Relaxed crystal structures

Pr4O4Se3 (Amm2), relaxed in r2SCAN:
{"group": "Amm2", "cell": {"a": 8.551, "b": 4.058, "c": 13.089}, "sites": [["Pr", "2a", 0, 0, 0], ["Pr", "2b", 0.5, 0, 0.0171], ["Pr", "4c", 0.2367, 0, 0.6838], ["O", "2a", 0, 0, 0.5878], ["O", "2b", 0.5, 0, 0.6153], ["O", "4c", 0.2439, 0, 0.0878], ["Se", "2a", 0, 0, 0.3116], ["Se", "4c", 0.3549, 0, 0.3556]]}

SeO2 (Pmc21), relaxed in r2SCAN:
{"group": "Pmc2_1", "cell": {"a": 5.166, "b": 4.37, "c": 8.776}, "sites": [["Se", "2a", 0, 0.127, 0.674], ["Se", "2b", 0.5, -0.0778, -0.1661], ["O", "2a", 0, 0.7571, 0.6752], ["O", "2b", 0.5, 0.8783, 1.0174], ["O", "4c", 0.2494, 0.2096, 0.8155]]}

SeO2 (Cc), relaxed in PBEsol:
{"group": "Cc", "cell": {"a": 4.869, "b": 7.328, "c": 5.11, "beta": 95.7}, "sites": [["Se", "4a", 0.797, 0.8645, 0.233], ["O", "4a", 0.0217, 0.698, 0.2461], ["O", "4a", -0.0338, 0.013, 0.0148]]}

Pr2O3 (P-4m2), relaxed in r2SCAN:
{"group": "P-4m2", "cell": {"a": 3.967, "c": 5.841}, "sites": [["Pr", "2g", 0, 0.5, 0.216], ["O", "1a", 0, 0, 0], ["O", "1b", 0.5, 0.5, 0], ["O", "1c", 0.5, 0.5, 0.5]]}

Pr2O2Se (Amm2), relaxed in r2SCAN:
{"group": "Amm2", "cell": {"a": 4.143, "b": 4.029, "c": 12.877}, "sites": [["Pr", "2a", 0, 0, 0], ["Pr", "2b", 0.5, 0, 0.685], ["O", "2a", 0, 0, 0.5928], ["O", "2b", 0.5, 0, 0.0816], ["Se", "2a", 0, 0, 0.314]]}

Pr4O5Se (Pm), relaxed in r2SCAN:
{"group": "Pm", "cell": {"a": 6.988, "b": 3.925, "c": 6.706, "beta": 88.34}, "sites": [["Pr", "1a", 0.36, 0, 0.235], ["Pr", "1b", 0.8274, 0.5, 0.2594], ["Pr", "1a", 0.6592, 0, 0.7257], ["Pr", "1b", 0.1673, 0.5, 0.681], ["O", "1a", 0.3444, 0, 0.6094], ["O", "1b", 0.8308, 0.5, 0.6183], ["O", "1a", 0.6701, 0, 0.3588], ["O", "1b", 0.1753, 0.5, 0.3359], ["O", "1b", 0.5295, 0.5, 0.0088], ["Se", "1a", 0.0113, 0, -0.0235]]}

Pr4O5Se (Cm), relaxed in r2SCAN:
{"group": "Cm", "cell": {"a": 15.074, "b": 3.994, "c": 6.911, "beta": 116.55}, "sites": [["Pr", "2a", 0.125, 0, 0.77], ["Pr", "2a", 0.134, 0.5, 0.3122], ["Pr", "2a", 0.85, 0, 0.1745], ["Pr", "2a", 0.8604, 0.5, 0.6803], ["O", "2a", 0.8181, 0, 0.4754], ["O", "2a", 0.8096, 0.5, 0.968], ["O", "2a", 0.1859, 0, 0.5089], ["O", "2a", 0.1782, 0.5, 0.0103], ["O", "2a", 0.0239, 0.5, 0.521], ["Se", "2a", -0.0044, 0, -0.004]]}

Pr6O7Se2 (P31m), relaxed in r2SCAN:
{"group": "P31m", "cell": {"a": 6.971, "c": 7.06}, "sites": [["Pr", "3c", 0.3073, 0, 0.27], ["Pr", "3c", 0.6534, 0, 0.696], ["O", "3c", 0.3153, 0, 0.6231], ["O", "3c", 0.6495, 0, 0.3686], ["O", "1a", 0, 0, 0.1198], ["Se", "2b", "1/3", "2/3", 0.9874]]}

Pr6O8Se (P-31m), relaxed in r2SCAN:
{"group": "P-31m", "cell": {"a": 6.86, "c": 6.475}, "sites": [["Pr", "6k", 0.346, 0, 0.2639], ["O", "2c", "1/3", "2/3", 0], ["O", "6k", 0.3306, 0, 0.636], ["Se", "1a", 0, 0, 0]]}
